Relaxed structures: Fm-3m RbF(100) on R-3m NaInSe2(10-14)

2 cells of RbF(100) on 1 of NaInSe2(10-14), with [011] along [1-210]; the film is strained by +4.9% and +0.7% in the plane and −0.9% along its normal. The learned potential PET-MAD placed the film on the substrate, for up to three pairs of terminations. DFT then relaxed up to 6 Å on each side of the interface, with the rest of the substrate held and the rest of the film rigid, and the same atoms of each slab alone.

The interface (14 F, 8 In, 8 Na, 14 Rb and 16 Se atoms), relaxed in r2SCAN+rVV10:
60
Lattice="3.9795 0 0 0 8.2879 0 0 0 53.76" pbc="T T F"
Se 0.006 5.413 6.743
Na 1.995 3.137 6.956
Se 3.978 0.827 7.072
In 1.994 7.156 7.241
In 0.001 0.967 9.834
Na 0 5.081 9.775
Se 1.99 2.865 9.94
Se 1.989 7.309 9.891
Se 0 0.954 12.622
In 1.99 2.878 12.721
Na 1.99 7.022 12.721
Se 0 4.801 12.82
Se 1.99 2.865 15.491
Na 0 0.645 15.589
In 0 4.789 15.589
Se 1.99 6.712 15.688
Se 0 4.776 18.359
Na 1.99 2.556 18.457
In 1.99 6.699 18.457
Se 0 0.335 18.556
Se 1.99 6.687 21.227
In 0 0.322 21.326
Na 0 4.466 21.326
Se 1.99 2.246 21.424
Se 0 0.321 24.144
In 1.99 2.184 24.187
Se 0 4.142 24.179
Na 1.989 6.416 24.239
In 0.001 4.285 26.815
Se 1.989 2.349 27.013
Se 1.992 6.072 27.166
Na 0 0.074 27.789
F 3.979 0.134 30.071
Rb 1.993 2.29 30.374
F 3.978 4.253 30.541
Rb 1.981 6.251 30.451
Rb 0.012 0.132 33.096
F 1.998 2.161 33.168
Rb 0.002 4.257 33.205
F 1.999 6.382 33.202
F 0.014 0.137 35.933
Rb 2.003 2.209 35.933
F 0.014 4.281 35.933
Rb 2.003 6.353 35.933
Rb 0.014 0.137 38.702
F 2.003 2.209 38.702
Rb 0.014 4.281 38.702
F 2.003 6.353 38.702
F 0.014 0.137 41.47
Rb 2.003 2.209 41.47
F 0.014 4.281 41.47
Rb 2.003 6.353 41.47
Rb 0.024 0.145 44.238
Rb 0.024 4.289 44.238
F 2 2.21 44.267
F 2 6.354 44.267
F 0.013 0.134 46.964
Rb 2.003 2.208 47.011
F 0.013 4.278 46.964
Rb 2.003 6.352 47.011

The strained slab of Fm-3m RbF(100) alone (14 F and 14 Rb atoms), relaxed in r2SCAN+rVV10:
28
Lattice="3.9795 0 0 0 8.2879 0 0 0 30.24" pbc="T T F"
Rb 2.006 2.216 6.809
Rb 2.006 6.36 6.809
F 0.016 0.144 6.859
F 0.016 4.288 6.859
Rb 0.017 0.144 9.588
F 2.005 2.217 9.559
Rb 0.017 4.288 9.588
F 2.005 6.361 9.559
F 0.017 0.143 12.353
Rb 2.007 2.215 12.353
F 0.017 4.287 12.353
Rb 2.007 6.359 12.353
Rb 0.017 0.143 15.122
F 2.007 2.215 15.122
Rb 0.017 4.287 15.122
F 2.007 6.359 15.122
F 0.017 0.143 17.89
Rb 2.007 2.215 17.89
F 0.017 4.287 17.89
Rb 2.007 6.359 17.89
Rb 0.027 0.151 20.658
F 2.003 2.216 20.687
Rb 0.027 4.295 20.658
F 2.003 6.36 20.687
F 0.017 0.141 23.383
Rb 2.007 2.215 23.431
F 0.017 4.284 23.383
Rb 2.007 6.359 23.431
